Relaxed structures: R-3m Y2C(0001) on Fm-3m Cu(110)

4 cells of Y2C(0001) on 5 of Cu(110), with [1-210] along [001]; the film is strained by +0.9% and −1.1% in the plane and +0.4% along its normal. The learned potential PET-MAD placed the film on the substrate, for up to three pairs of terminations. DFT then relaxed up to 6 Å on each side of the interface, with the rest of the substrate held and the rest of the film rigid, and the same atoms of each slab alone.

The interface (8 C, 50 Cu and 16 Y atoms), relaxed in r2SCAN+rVV10:
74
Lattice="0 3.5694 0 -12.6197 0 0 0 0 35.84" pbc="T T F"
Cu -11.354 1.783 6.812
Cu -8.83 1.783 6.812
Cu -6.306 1.783 6.812
Cu -3.782 1.783 6.812
Cu -1.258 1.783 6.812
Cu -12.616 3.568 7.947
Cu -10.092 3.568 7.947
Cu -7.568 3.568 7.947
Cu -5.044 3.568 7.947
Cu -2.52 3.568 7.947
Cu -11.353 1.785 9.245
Cu -8.829 1.785 9.245
Cu -6.305 1.785 9.245
Cu -3.781 1.785 9.245
Cu -1.257 1.785 9.245
Cu -12.618 0 10.48
Cu -10.094 0 10.48
Cu -7.57 0 10.48
Cu -5.046 0 10.48
Cu -2.523 0 10.48
Cu -11.358 1.785 11.718
Cu -8.834 1.785 11.718
Cu -6.31 1.785 11.718
Cu -3.786 1.785 11.718
Cu -1.262 1.785 11.718
Cu -7.568 0.006 12.963
Cu -2.527 0.003 12.997
Cu -0.016 0.005 12.985
Cu -10.105 3.567 12.954
Cu -5.043 3.569 12.982
Cu -11.385 1.787 14.236
Cu -8.84 1.789 14.212
Cu -6.306 1.788 14.24
Cu -3.784 1.788 14.276
Cu -1.278 1.791 14.279
Cu -10.12 0.012 15.405
Cu -7.577 3.566 15.44
Cu -5.042 0.01 15.48
Cu -2.542 0.006 15.527
Cu -0.023 0.001 15.499
Cu -8.847 1.79 16.719
Cu -11.372 1.79 16.788
Cu -6.344 1.793 16.768
Cu -1.269 1.798 16.848
Cu -3.811 1.793 16.891
Cu -10.061 3.509 17.817
Cu -7.644 0.096 17.906
Cu -5.187 3.535 17.928
Cu -2.505 0.021 18.01
Cu -12.565 0.053 17.992
Y -7.287 2.256 20.213
Y -1.017 2.258 20.232
Y -4.123 0.646 20.33
Y -10.484 0.66 20.326
C -9.4 2.389 21.628
C -12.553 0.558 21.66
C -6.237 0.557 21.651
C -3.086 2.39 21.666
Y -8.334 0.574 22.947
Y -2.024 0.572 22.984
Y -11.509 2.367 22.983
Y -5.202 2.358 22.98
Y -12.555 0.583 26.349
Y -6.245 0.583 26.349
Y -9.4 2.368 26.349
Y -3.09 2.368 26.349
C -8.352 0.584 27.734
C -2.042 0.584 27.734
C -11.507 2.369 27.734
C -5.197 2.369 27.734
Y -10.451 0.585 29.031
Y -4.141 0.585 29.031
Y -7.296 2.37 29.031
Y -0.986 2.37 29.031

The strained slab of R-3m Y2C(0001) alone (8 C and 16 Y atoms), relaxed in r2SCAN+rVV10:
24
Lattice="0 3.5694 0 -12.6197 0 0 0 0 22.4" pbc="T T F"
Y -10.475 0.609 6.899
Y -4.165 0.609 6.899
Y -7.32 2.394 6.899
Y -1.01 2.394 6.899
C -12.571 0.609 8.116
C -6.261 0.609 8.116
C -9.416 2.394 8.116
C -3.106 2.394 8.116
Y -8.37 0.61 9.57
Y -2.06 0.61 9.57
Y -11.525 2.395 9.57
Y -5.215 2.395 9.57
Y -12.617 0.627 12.886
Y -6.307 0.627 12.886
Y -9.462 2.412 12.886
Y -3.152 2.412 12.886
C -8.413 0.627 14.27
C -2.103 0.627 14.27
C -11.568 2.412 14.27
C -5.258 2.412 14.27
Y -10.512 0.628 15.567
Y -4.202 0.628 15.567
Y -7.357 2.413 15.567
Y -1.047 2.413 15.567
